Relaxed structures from a DFT study of interstitial F at the C core of the basal 90° Shockley partial in SiC (P63mc)

They can include metastable forms and reference structures, such as a clean host or a free molecule. Learned potentials proposed many of the starting structures, and made any amorphous part.

The defect in the dipole's cell (C448FSi448, charge +1), relaxed in r2SCAN:
897
Lattice="19.5304 -20.1947 -1.4829 17.7455 20.1947 1.5496 0 0 12.3107" pbc="T T T"
C 6.967 -3.03 -0.159
Si 6.919 -4.873 -0.062
C 19.094 -17.976 -0.004
Si 20.903 -17.356 0
C 20.986 -15.459 0.014
C 15.69 -15.422 0
Si 17.47 -14.799 0.009
Si 22.786 -14.837 0.017
C 17.501 -12.908 0.023
C 22.818 -12.928 0.034
Si 15.741 -12.269 0.02
Si 21.047 -12.293 0.032
Si 26.395 -12.323 0.045
C 10.431 -10.406 0.019
C 15.737 -10.392 0.031
C 21.054 -10.396 0.044
Si 13.964 -9.768 0.029
Si 19.275 -9.763 0.041
C 8.645 -7.943 0.001
C 13.94 -7.892 0.04
Si 10.411 -7.326 0.03
Si 15.696 -7.254 0.049
C 10.394 -5.472 0.048
C 31.802 -5.318 0.036
Si 28.175 -4.596 0.039
C 33.715 -2.813 0.011
C 28.165 -2.614 0.006
Si 5.252 -2.381 -0.025
Si 31.952 -2.16 -0.007
C 26.402 -10.401 0.053
Si 24.621 -9.758 0.052
C 19.252 -7.865 0.054
C 24.615 -7.837 0.064
C 29.97 -7.828 0.054
Si 21.024 -7.237 0.062
Si 26.397 -7.191 0.066
C 15.646 -5.372 0.067
C 20.972 -5.343 0.079
C 26.381 -5.264 0.08
Si 12.122 -4.786 0.055
Si 17.394 -4.728 0.075
Si 22.739 -4.702 0.089
C 12.058 -2.898 0.084
C 17.289 -2.835 0.095
C 22.632 -2.803 0.116
Si 10.288 -2.301 0.065
Si 15.491 -2.216 0.097
Si 20.802 -2.194 0.106
Si 26.237 -2.099 0.129
C 15.289 -0.331 0.123
C 20.601 -0.307 0.123
Si 13.466 0.288 0.148
Si 18.786 0.322 0.108
C 5.567 -0.59 0.232
C 10.048 -0.419 0.162
Si 24.055 0.377 0.182
C 25.88 -0.225 0.299
C 7.132 -0.53 0.933
C 29.583 -0.2 1.314
Si 7.685 -2.343 1.391
Si 31.408 0.401 1.447
Si 6.843 2.742 1.427
Si 18.247 -17.334 1.535
C 18.329 -15.444 1.547
Si 14.84 -14.768 1.541
Si 7.762 -7.335 1.532
C 7.759 -5.479 1.509
C 4.364 -2.965 1.517
C 30.983 -2.76 1.543
Si 2.665 -2.248 1.497
Si 34.65 -2.193 1.547
Si 29.196 -2.074 1.51
C 2.822 -0.347 1.497
C 34.849 -0.296 1.515
Si 4.614 0.244 1.537
Si 36.667 0.329 1.534
C 4.946 2.143 1.47
C 31.583 2.28 1.514
Si 33.366 2.89 1.531
Si 28.174 3.033 1.532
C 6.839 4.666 1.49
C 28.186 4.873 1.545
Si 8.647 5.291 1.546
Si 29.955 5.464 1.546
C 8.645 7.224 1.55
Si 10.432 10.433 1.544
C 15.792 12.306 1.537
C 21.091 12.269 1.543
Si 17.576 12.922 1.537
Si 22.863 12.875 1.54
Si 12.238 12.968 1.533
C 22.887 14.741 1.524
C 17.626 14.814 1.522
Si 19.418 15.433 1.52
Si 14.088 15.478 1.516
C 19.524 17.327 1.502
Si 17.79 17.985 1.498
C 23.663 -15.482 1.552
Si 20.118 -14.818 1.554
C 25.494 -12.953 1.577
C 14.859 -12.889 1.556
C 20.154 -12.918 1.568
Si 13.095 -12.259 1.553
Si 18.388 -12.283 1.565
Si 23.718 -12.306 1.575
C 13.087 -10.395 1.563
C 18.39 -10.395 1.577
C 23.728 -10.396 1.588
Si 11.312 -9.788 1.559
Si 16.616 -9.761 1.573
Si 21.945 -9.763 1.586
Si 27.293 -9.758 1.595
C 11.297 -7.926 1.563
C 16.59 -7.873 1.586
C 21.929 -7.856 1.599
C 27.295 -7.825 1.602
Si 13.049 -7.278 1.575
Si 18.353 -7.244 1.594
Si 23.707 -7.22 1.605
Si 29.077 -7.184 1.592
C 13.009 -5.404 1.591
C 18.299 -5.356 1.611
C 23.668 -5.316 1.622
C 29.087 -5.243 1.58
Si 9.497 -4.826 1.559
Si 14.746 -4.742 1.604
Si 20.056 -4.718 1.62
Si 25.445 -4.66 1.628
Si 30.916 -4.67 1.571
C 9.452 -2.934 1.583
C 14.646 -2.851 1.627
C 19.945 -2.823 1.641
Si 12.853 -2.242 1.631
Si 18.134 -2.203 1.636
C 17.944 -0.317 1.649
C 10.556 2.131 1.622
C 15.96 2.204 1.626
C 21.267 2.227 1.633
C 26.444 2.388 1.636
Si 12.337 2.784 1.625
Si 17.717 2.838 1.622
Si 22.996 2.882 1.637
C 12.265 4.688 1.587
C 17.631 4.725 1.6
C 22.934 4.76 1.605
Si 14.041 5.337 1.591
Si 19.39 5.364 1.6
Si 24.671 5.437 1.594
C 14.006 7.245 1.572
C 19.349 7.253 1.58
C 24.652 7.301 1.575
C 29.958 7.328 1.562
Si 12.217 7.87 1.566
Si 17.565 7.876 1.575
Si 22.874 7.895 1.577
Si 28.185 7.935 1.562
C 12.212 9.783 1.552
C 17.551 9.765 1.558
C 22.859 9.762 1.563
Si 15.777 10.404 1.553
Si 21.087 10.389 1.558
Si 26.399 10.391 1.563
C 25.361 -2.751 1.664
Si 23.496 -2.17 1.66
C 12.575 -0.364 1.702
C 23.248 -0.285 1.708
Si 10.686 0.23 1.746
Si 16.125 0.311 1.654
Si 21.433 0.339 1.666
Si 26.612 0.551 1.867
Si 7.161 0.21 2.737
Si 28.849 0.563 2.827
Si 6.897 -4.859 3.037
C 6.929 -3.002 2.983
Si 5.241 -2.288 3.04
C 32.205 -0.267 2.999
Si 2.011 0.309 3.033
Si 34.024 0.353 3.049
C 7.648 2.086 2.98
C 2.23 2.2 3.023
Si 4.064 2.812 3.013
Si 5.942 5.319 3.033
C 16.869 17.356 3.041
C 19.094 -17.974 3.076
Si 20.904 -17.352 3.083
C 20.986 -15.458 3.093
C 15.691 -15.422 3.078
Si 17.47 -14.8 3.088
Si 22.785 -14.838 3.096
C 17.501 -12.908 3.101
C 22.819 -12.929 3.112
Si 15.741 -12.269 3.097
Si 21.047 -12.294 3.11
Si 26.393 -12.325 3.124
C 10.43 -10.405 3.094
C 15.736 -10.392 3.108
C 21.054 -10.396 3.122
C 26.401 -10.403 3.131
Si 13.964 -9.766 3.104
Si 19.276 -9.763 3.119
Si 24.621 -9.759 3.13
C 8.643 -7.941 3.075
C 13.939 -7.889 3.112
C 19.252 -7.866 3.131
C 24.615 -7.838 3.142
C 29.97 -7.83 3.131
Si 10.406 -7.319 3.09
Si 15.695 -7.252 3.124
Si 21.024 -7.237 3.139
Si 26.397 -7.192 3.144
C 10.385 -5.458 3.092
C 15.643 -5.369 3.14
C 31.801 -5.319 3.114
Si 12.12 -4.791 3.127
Si 28.175 -4.596 3.117
C 33.714 -2.813 3.091
C 28.166 -2.614 3.084
Si 31.951 -2.161 3.071
C 5.401 -0.389 3.075
C 34.198 2.239 3.071
C 29.013 2.397 3.051
Si 9.538 2.674 3.113
Si 30.775 2.957 3.058
C 9.531 4.619 3.103
C 14.954 4.711 3.135
C 20.291 4.735 3.143
C 25.558 4.833 3.134
C 30.816 4.822 3.081
Si 11.328 5.292 3.116
Si 16.723 5.352 3.135
Si 22.039 5.383 3.14
Si 27.309 5.478 3.093
C 11.317 7.22 3.101
C 16.681 7.249 3.116
C 22.005 7.264 3.119
C 27.302 7.332 3.099
Si 9.536 7.86 3.09
Si 14.893 7.871 3.11
Si 20.225 7.88 3.116
Si 25.526 7.921 3.11
C 9.54 9.786 3.083
C 14.885 9.771 3.094
C 20.207 9.759 3.1
C 25.514 9.776 3.102
Si 13.107 10.414 3.089
Si 18.435 10.394 3.095
Si 23.739 10.387 3.099
C 13.122 12.328 3.075
C 18.444 12.285 3.079
C 23.736 12.255 3.084
Si 14.914 12.939 3.073
Si 20.219 12.897 3.079
C 14.961 14.838 3.058
C 20.255 14.774 3.066
Si 22.034 15.368 3.074
Si 16.764 15.456 3.058
C 20.972 -5.343 3.156
C 26.382 -5.264 3.157
Si 17.391 -4.726 3.15
Si 22.74 -4.702 3.166
C 12.047 -2.908 3.154
C 17.281 -2.834 3.169
C 22.633 -2.803 3.194
Si 10.271 -2.35 3.163
Si 15.479 -2.214 3.168
Si 20.802 -2.193 3.183
Si 26.238 -2.099 3.206
C 15.264 -0.33 3.192
C 20.602 -0.307 3.2
Si 13.423 0.283 3.222
Si 18.787 0.323 3.185
C 13.269 2.177 3.17
C 18.625 2.213 3.165
C 23.882 2.26 3.182
Si 15.037 2.819 3.161
Si 20.37 2.852 3.167
Si 25.578 2.979 3.171
Si 24.056 0.378 3.259
C 9.829 -0.523 3.408
C 25.881 -0.225 3.376
C 8.229 -0.559 4.037
C 29.581 -0.2 4.391
Si 7.848 -2.387 4.471
Si 31.408 0.401 4.526
Si 6.764 2.764 4.525
Si 18.249 -17.333 4.617
C 23.658 -15.475 4.638
C 18.33 -15.443 4.627
Si 14.84 -14.767 4.618
Si 20.12 -14.818 4.635
C 14.858 -12.888 4.633
C 20.155 -12.918 4.647
Si 13.095 -12.258 4.63
Si 18.389 -12.283 4.643
C 13.087 -10.394 4.639
Si 11.311 -9.786 4.632
C 11.294 -7.923 4.63
Si 7.761 -7.342 4.61
Si 13.049 -7.282 4.649
C 7.766 -5.489 4.586
Si 9.525 -4.889 4.647
Si 30.915 -4.67 4.649
C 4.381 -2.905 4.583
C 30.983 -2.76 4.621
Si 2.666 -2.229 4.582
Si 34.647 -2.192 4.629
Si 29.195 -2.075 4.588
C 2.841 -0.331 4.579
C 34.842 -0.295 4.599
Si 4.65 0.291 4.581
Si 36.656 0.331 4.625
C 4.912 2.18 4.565
C 31.583 2.28 4.592
Si 33.366 2.89 4.61
Si 28.175 3.033 4.609
C 6.819 4.674 4.577
C 28.186 4.873 4.623
Si 8.63 5.277 4.628
Si 29.955 5.464 4.624
C 8.641 7.214 4.628
C 14 7.238 4.649
C 29.958 7.328 4.639
Si 12.209 7.859 4.64
Si 28.185 7.936 4.639
C 12.209 9.776 4.627
C 17.551 9.764 4.637
C 22.859 9.762 4.64
Si 10.431 10.43 4.621
Si 15.776 10.402 4.63
Si 21.087 10.388 4.637
Si 26.398 10.393 4.638
C 15.791 12.305 4.615
C 21.089 12.267 4.621
Si 17.575 12.921 4.615
Si 22.862 12.869 4.624
Si 12.237 12.968 4.611
C 22.883 14.73 4.613
C 17.622 14.814 4.602
Si 19.412 15.433 4.603
Si 14.088 15.478 4.594
C 19.511 17.33 4.592
Si 17.777 17.985 4.583
C 17.95 19.882 4.571
C 25.492 -12.949 4.658
Si 23.717 -12.305 4.655
C 18.39 -10.395 4.654
C 23.727 -10.396 4.666
Si 16.616 -9.761 4.65
Si 21.945 -9.762 4.664
Si 27.292 -9.759 4.673
C 16.589 -7.872 4.661
C 21.929 -7.856 4.676
C 27.294 -7.826 4.68
Si 18.353 -7.244 4.671
Si 23.707 -7.221 4.683
Si 29.077 -7.184 4.669
C 13.009 -5.41 4.662
C 18.298 -5.356 4.686
C 23.668 -5.316 4.7
C 29.087 -5.244 4.658
Si 14.746 -4.745 4.679
Si 20.056 -4.719 4.697
Si 25.445 -4.66 4.706
C 9.533 -3.057 4.686
C 14.644 -2.853 4.7
C 19.944 -2.823 4.717
C 25.361 -2.751 4.742
Si 12.85 -2.253 4.706
Si 18.132 -2.203 4.709
Si 23.497 -2.17 4.737
C 17.941 -0.317 4.721
Si 16.119 0.31 4.722
Si 21.435 0.339 4.742
C 10.514 2.093 4.689
C 15.96 2.202 4.701
C 21.268 2.227 4.711
C 26.444 2.388 4.713
Si 12.312 2.769 4.692
Si 17.717 2.837 4.699
Si 22.997 2.882 4.714
C 12.248 4.672 4.663
C 17.631 4.724 4.678
C 22.935 4.76 4.683
Si 14.031 5.329 4.666
Si 19.39 5.364 4.677
Si 24.672 5.437 4.671
C 19.348 7.253 4.658
C 24.652 7.301 4.653
Si 17.565 7.875 4.653
Si 22.874 7.895 4.655
C 12.562 -0.373 4.778
C 23.25 -0.285 4.785
Si 10.675 0.195 4.873
Si 26.611 0.551 4.943
Si 7.453 0.211 5.791
Si 28.85 0.563 5.905
C 6.993 -2.975 6.05
C 5.581 -0.369 6.033
C 7.68 2.105 6.037
Si 6.922 -4.848 6.113
Si 5.306 -2.263 6.088
C 32.204 -0.266 6.08
Si 2.031 0.315 6.116
Si 34.024 0.354 6.133
C 2.229 2.206 6.109
C 29.012 2.397 6.128
Si 4.054 2.822 6.111
Si 30.775 2.958 6.136
Si 5.935 5.327 6.122
C 14.96 14.838 6.137
C 20.265 14.79 6.145
Si 22.044 15.401 6.144
Si 16.762 15.457 6.139
C 16.865 17.357 6.126
C 19.097 -17.973 6.158
Si 20.908 -17.354 6.17
C 20.988 -15.459 6.175
C 15.69 -15.421 6.155
Si 17.47 -14.799 6.166
Si 22.788 -14.837 6.183
C 17.501 -12.907 6.179
C 22.819 -12.929 6.192
Si 15.741 -12.269 6.175
Si 21.048 -12.293 6.189
Si 26.394 -12.325 6.205
C 10.432 -10.405 6.171
C 15.737 -10.392 6.186
C 21.054 -10.396 6.2
C 26.401 -10.403 6.21
Si 13.964 -9.769 6.18
Si 19.275 -9.763 6.197
Si 24.621 -9.759 6.208
C 8.646 -7.947 6.152
C 13.939 -7.893 6.187
C 19.251 -7.865 6.208
C 24.615 -7.838 6.219
C 29.97 -7.829 6.208
Si 10.415 -7.34 6.174
Si 15.695 -7.254 6.2
Si 21.023 -7.237 6.217
Si 26.397 -7.192 6.221
C 10.403 -5.493 6.183
C 15.645 -5.372 6.215
C 20.972 -5.343 6.233
C 26.381 -5.265 6.235
C 31.801 -5.318 6.191
Si 12.133 -4.809 6.208
Si 17.393 -4.728 6.226
Si 22.739 -4.702 6.243
Si 28.175 -4.597 6.194
C 12.081 -2.929 6.241
C 17.285 -2.835 6.244
C 33.713 -2.813 6.171
C 28.165 -2.615 6.161
Si 15.485 -2.217 6.241
Si 31.95 -2.16 6.151
C 13.264 2.171 6.235
C 18.627 2.213 6.24
C 34.199 2.24 6.15
Si 9.551 2.685 6.192
Si 15.035 2.817 6.232
Si 20.371 2.852 6.243
Si 25.578 2.979 6.249
C 9.535 4.623 6.183
C 14.951 4.709 6.209
C 20.291 4.734 6.22
C 25.558 4.833 6.211
C 30.816 4.823 6.159
Si 11.328 5.292 6.195
Si 16.721 5.351 6.21
Si 22.04 5.384 6.217
Si 27.309 5.478 6.171
C 11.318 7.218 6.18
C 16.68 7.249 6.193
C 22.005 7.264 6.197
C 27.302 7.332 6.177
Si 9.535 7.858 6.167
Si 14.891 7.869 6.186
Si 20.225 7.88 6.194
Si 25.526 7.92 6.187
C 9.54 9.785 6.159
C 14.884 9.77 6.171
C 20.208 9.76 6.179
C 25.515 9.775 6.179
Si 13.106 10.412 6.164
Si 18.437 10.397 6.173
Si 23.739 10.384 6.178
C 13.121 12.327 6.152
C 18.448 12.29 6.157
C 23.737 12.25 6.164
Si 14.913 12.938 6.151
Si 20.225 12.906 6.157
C 22.632 -2.804 6.271
Si 10.313 -2.396 6.254
Si 20.802 -2.194 6.259
Si 26.238 -2.1 6.284
C 15.272 -0.333 6.262
C 20.604 -0.308 6.275
Si 13.436 0.278 6.29
Si 18.789 0.322 6.257
Si 24.056 0.378 6.336
C 23.882 2.26 6.26
C 9.902 -0.564 6.519
C 25.883 -0.225 6.454
C 8.327 -0.554 7.186
C 29.577 -0.2 7.469
C 4.417 -2.895 7.635
Si 7.89 -2.378 7.565
Si 2.697 -2.225 7.648
C 2.915 -0.33 7.631
Si 4.757 0.277 7.608
Si 31.406 0.402 7.605
C 4.943 2.173 7.638
Si 6.793 2.766 7.605
Si 18.247 -17.331 7.693
C 18.329 -15.442 7.704
Si 14.84 -14.767 7.696
Si 20.118 -14.817 7.713
C 25.496 -12.955 7.739
C 14.859 -12.889 7.711
C 20.154 -12.917 7.725
Si 13.097 -12.26 7.708
Si 18.388 -12.283 7.721
Si 23.72 -12.307 7.734
C 13.089 -10.397 7.718
C 18.39 -10.395 7.732
C 23.728 -10.397 7.744
Si 11.314 -9.793 7.713
Si 16.615 -9.761 7.728
Si 21.946 -9.763 7.742
C 11.3 -7.935 7.715
C 16.587 -7.873 7.739
Si 7.764 -7.344 7.686
Si 13.053 -7.291 7.728
Si 18.352 -7.244 7.748
Si 29.077 -7.184 7.746
C 7.774 -5.491 7.663
C 13.021 -5.423 7.742
C 29.086 -5.243 7.735
Si 9.537 -4.907 7.728
Si 30.915 -4.67 7.727
C 30.981 -2.76 7.699
Si 34.65 -2.191 7.707
Si 29.194 -2.075 7.666
C 34.853 -0.295 7.679
Si 36.675 0.332 7.709
C 31.582 2.281 7.669
Si 33.365 2.891 7.688
Si 28.174 3.033 7.687
C 6.828 4.677 7.653
C 12.255 4.675 7.739
C 28.186 4.873 7.7
Si 8.637 5.284 7.709
Si 14.035 5.331 7.742
Si 24.672 5.436 7.749
Si 29.955 5.464 7.701
C 8.644 7.219 7.705
C 14.002 7.24 7.726
C 19.349 7.254 7.735
C 24.652 7.301 7.73
C 29.958 7.328 7.716
Si 12.212 7.862 7.717
Si 17.566 7.877 7.729
Si 22.874 7.895 7.733
Si 28.186 7.936 7.716
C 12.21 9.778 7.703
C 17.552 9.767 7.713
C 22.859 9.761 7.718
Si 10.432 10.431 7.697
Si 15.777 10.404 7.707
Si 21.089 10.392 7.714
Si 26.398 10.389 7.716
C 15.793 12.306 7.692
C 21.095 12.275 7.698
Si 17.577 12.925 7.693
Si 22.868 12.881 7.697
Si 12.237 12.968 7.688
C 17.626 14.817 7.68
C 22.898 14.752 7.68
Si 19.417 15.44 7.681
Si 14.087 15.479 7.673
C 19.519 17.336 7.671
Si 17.783 17.987 7.664
C 17.963 19.884 7.652
Si 27.293 -9.757 7.751
C 21.929 -7.856 7.754
C 27.294 -7.825 7.757
Si 23.707 -7.22 7.761
C 18.298 -5.356 7.764
C 23.667 -5.316 7.777
Si 14.754 -4.75 7.758
Si 20.056 -4.719 7.774
Si 25.445 -4.66 7.783
C 9.562 -3.079 7.773
C 14.667 -2.86 7.779
C 19.946 -2.824 7.794
C 25.361 -2.751 7.819
Si 12.883 -2.262 7.787
Si 18.135 -2.205 7.785
Si 23.496 -2.17 7.815
C 17.95 -0.319 7.793
Si 16.135 0.309 7.791
Si 21.433 0.339 7.82
C 10.539 2.082 7.759
C 15.964 2.202 7.771
C 21.267 2.226 7.788
C 26.444 2.388 7.791
Si 12.325 2.77 7.764
Si 17.719 2.837 7.773
Si 22.996 2.882 7.792
C 17.632 4.724 7.753
C 22.935 4.759 7.761
Si 19.391 5.364 7.754
C 12.619 -0.378 7.853
C 23.25 -0.285 7.863
Si 10.751 0.173 7.959
Si 26.61 0.552 8.022
Si 7.549 0.216 8.888
Si 28.85 0.564 8.986
C 7.011 -2.977 9.122
C 5.629 -0.402 9.085
C 7.732 2.129 9.1
C 19.097 -17.974 9.229
Si 20.91 -17.356 9.239
C 20.988 -15.459 9.249
C 15.69 -15.421 9.233
Si 17.469 -14.798 9.243
C 8.649 -7.952 9.228
Si 6.933 -4.849 9.191
C 33.713 -2.813 9.247
C 28.165 -2.614 9.239
Si 5.325 -2.268 9.158
Si 31.951 -2.16 9.227
C 32.204 -0.266 9.156
Si 2.112 0.305 9.201
Si 34.023 0.355 9.207
C 2.248 2.199 9.187
C 34.197 2.241 9.227
C 29.012 2.397 9.207
Si 4.077 2.803 9.2
Si 30.774 2.958 9.214
C 4.14 4.71 9.2
C 30.815 4.823 9.237
Si 5.95 5.313 9.209
Si 27.309 5.478 9.249
Si 9.539 7.864 9.244
C 9.541 9.789 9.237
C 14.886 9.773 9.247
Si 13.108 10.416 9.24
Si 18.438 10.399 9.25
C 13.122 12.329 9.228
C 18.452 12.293 9.234
C 23.738 12.254 9.238
Si 14.915 12.94 9.228
Si 20.229 12.911 9.234
C 14.962 14.839 9.214
C 20.276 14.796 9.219
Si 22.059 15.412 9.212
Si 16.765 15.459 9.216
C 16.869 17.358 9.204
Si 22.79 -14.841 9.256
C 17.501 -12.907 9.257
C 22.819 -12.931 9.269
Si 15.741 -12.269 9.253
Si 21.048 -12.294 9.266
Si 26.397 -12.323 9.281
C 10.433 -10.407 9.252
C 15.737 -10.392 9.264
C 21.054 -10.396 9.277
C 26.402 -10.4 9.287
Si 13.964 -9.769 9.261
Si 19.275 -9.763 9.274
Si 24.622 -9.758 9.286
C 13.939 -7.892 9.271
C 19.251 -7.865 9.286
C 24.615 -7.837 9.297
C 29.97 -7.828 9.286
Si 10.418 -7.345 9.255
Si 15.696 -7.255 9.28
Si 21.023 -7.237 9.294
Si 26.397 -7.191 9.299
C 10.413 -5.499 9.268
C 15.647 -5.373 9.297
C 20.971 -5.343 9.311
C 26.381 -5.264 9.312
C 31.802 -5.318 9.269
Si 12.148 -4.821 9.287
Si 17.395 -4.729 9.306
Si 22.739 -4.702 9.321
Si 28.174 -4.596 9.272
C 12.121 -2.952 9.318
C 17.292 -2.837 9.324
C 22.632 -2.804 9.348
Si 10.368 -2.425 9.328
Si 15.497 -2.22 9.322
Si 20.801 -2.194 9.337
C 15.309 -0.334 9.334
Si 18.786 0.321 9.337
C 13.288 2.178 9.305
C 18.624 2.212 9.318
C 23.882 2.26 9.338
Si 9.584 2.704 9.257
Si 15.048 2.824 9.305
Si 20.369 2.851 9.321
Si 25.578 2.979 9.328
C 9.553 4.639 9.257
C 14.96 4.715 9.285
C 20.29 4.734 9.298
C 25.558 4.833 9.289
Si 11.341 5.304 9.272
Si 16.726 5.355 9.287
Si 22.039 5.383 9.295
C 11.324 7.228 9.258
C 16.683 7.251 9.27
C 22.005 7.264 9.274
C 27.303 7.333 9.254
Si 14.895 7.874 9.262
Si 20.225 7.881 9.271
Si 25.526 7.919 9.265
C 20.209 9.762 9.255
C 25.514 9.774 9.256
Si 23.739 10.385 9.254
Si 26.238 -2.1 9.362
C 20.602 -0.308 9.354
Si 13.499 0.285 9.352
Si 24.056 0.378 9.415
C 25.883 -0.225 9.532
C 10.046 -0.605 9.57
C 8.569 -0.559 10.183
C 29.58 -0.2 10.547
Si 7.909 -2.367 10.626
C 7.78 -5.508 10.734
C 4.406 -2.911 10.703
Si 2.701 -2.223 10.726
Si 29.194 -2.075 10.743
C 2.982 -0.343 10.742
C 34.854 -0.295 10.748
Si 31.406 0.402 10.682
C 4.95 2.189 10.737
C 31.582 2.281 10.747
Si 6.861 2.723 10.718
C 6.854 4.666 10.741
Si 14.088 15.479 10.75
C 19.534 17.339 10.739
Si 17.798 17.989 10.737
C 18.007 19.884 10.727
Si 18.248 -17.333 10.767
C 23.667 -15.481 10.794
C 18.329 -15.443 10.78
Si 14.839 -14.767 10.774
Si 20.118 -14.818 10.787
C 25.496 -12.952 10.813
C 14.859 -12.888 10.789
C 20.154 -12.918 10.801
Si 13.096 -12.259 10.786
Si 18.388 -12.283 10.798
Si 23.72 -12.307 10.81
C 13.088 -10.396 10.797
C 18.39 -10.395 10.81
C 23.728 -10.396 10.821
Si 11.313 -9.789 10.795
Si 16.616 -9.761 10.807
Si 21.945 -9.763 10.819
Si 27.294 -9.756 10.828
C 11.297 -7.927 10.802
C 16.589 -7.873 10.819
C 21.929 -7.856 10.832
C 27.295 -7.824 10.835
Si 7.766 -7.352 10.76
Si 13.051 -7.285 10.814
Si 18.353 -7.244 10.827
Si 23.707 -7.22 10.838
Si 29.077 -7.183 10.825
C 13.018 -5.416 10.834
C 18.298 -5.356 10.844
C 29.087 -5.243 10.813
Si 9.538 -4.902 10.807
Si 14.755 -4.749 10.84
Si 30.915 -4.67 10.805
C 9.567 -3.08 10.838
C 30.982 -2.76 10.776
Si 34.653 -2.192 10.78
Si 4.956 0.25 10.792
Si 36.675 0.33 10.769
C 10.588 2.122 10.819
Si 12.355 2.795 10.833
Si 33.364 2.891 10.765
Si 28.174 3.033 10.766
C 12.275 4.695 10.816
C 17.632 4.725 10.832
C 22.934 4.759 10.838
C 28.186 4.873 10.778
Si 8.653 5.296 10.785
Si 14.047 5.342 10.818
Si 19.391 5.364 10.832
Si 24.671 5.437 10.827
Si 29.955 5.463 10.779
C 8.649 7.228 10.781
C 14.01 7.248 10.803
C 19.349 7.254 10.812
C 24.652 7.301 10.808
C 29.959 7.327 10.794
Si 12.22 7.873 10.793
Si 17.566 7.878 10.807
Si 22.874 7.895 10.81
Si 28.186 7.934 10.795
C 12.213 9.785 10.78
C 17.552 9.767 10.791
C 22.859 9.762 10.795
Si 10.433 10.434 10.775
Si 15.778 10.405 10.784
Si 21.09 10.393 10.791
Si 26.4 10.386 10.793
C 15.794 12.307 10.769
C 21.097 12.276 10.775
Si 17.579 12.925 10.77
Si 22.87 12.882 10.773
Si 12.238 12.968 10.765
C 17.63 14.818 10.756
C 22.904 14.754 10.753
Si 19.423 15.443 10.755
C 23.667 -5.316 10.855
Si 20.056 -4.719 10.853
Si 25.445 -4.659 10.861
C 14.671 -2.86 10.864
C 19.946 -2.824 10.874
C 25.361 -2.751 10.897
Si 12.892 -2.256 10.865
Si 18.135 -2.205 10.868
Si 23.496 -2.17 10.893
C 12.71 -0.367 10.904
C 17.947 -0.318 10.879
C 23.248 -0.285 10.941
Si 16.131 0.31 10.88
Si 21.432 0.339 10.898
C 15.961 2.203 10.855
C 21.266 2.226 10.866
C 26.444 2.388 10.869
Si 17.718 2.837 10.854
Si 22.996 2.882 10.87
Si 10.914 0.22 10.964
F 6.743 0.618 10.97
Si 26.612 0.551 11.102
Si 8.283 0.239 11.979
Si 28.849 0.563 12.063
C 32.207 -0.267 12.231
Si 2.063 0.304 12.24
Si 34.026 0.353 12.28
C 2.235 2.199 12.259
C 7.927 2.19 12.25
C 34.198 2.24 12.303
C 29.012 2.397 12.284
Si 4.066 2.807 12.255
Si 30.774 2.958 12.292
C 9.598 4.697 12.333
C 30.815 4.823 12.315
Si 5.949 5.317 12.27
Si 11.366 5.335 12.349
Si 27.309 5.478 12.327
C 11.337 7.247 12.335
C 16.683 7.251 12.348
C 27.302 7.332 12.333
Si 9.543 7.865 12.322
Si 14.896 7.875 12.342
Si 20.225 7.881 12.349
Si 25.526 7.92 12.344
C 9.542 9.79 12.316
C 14.886 9.774 12.326
C 20.209 9.761 12.332
C 25.515 9.776 12.335
Si 13.107 10.415 12.32
Si 18.437 10.397 12.328
Si 23.739 10.385 12.331
C 13.122 12.329 12.307
C 18.45 12.291 12.312
C 23.737 12.252 12.315
Si 14.915 12.939 12.306
Si 20.227 12.906 12.311
C 14.962 14.838 12.291
C 20.271 14.789 12.294
Si 22.052 15.399 12.285
Si 16.766 15.458 12.291
C 16.872 17.356 12.274
C 13.274 2.181 12.398
C 18.624 2.213 12.398
C 23.882 2.26 12.416
Si 9.668 2.795 12.35
Si 15.042 2.823 12.391
Si 20.369 2.852 12.4
Si 25.578 2.978 12.405
C 14.957 4.715 12.366
C 20.29 4.734 12.376
C 25.557 4.833 12.367
Si 16.725 5.354 12.367
Si 22.039 5.383 12.373
C 22.005 7.264 12.352
C 17.979 19.881 13.789
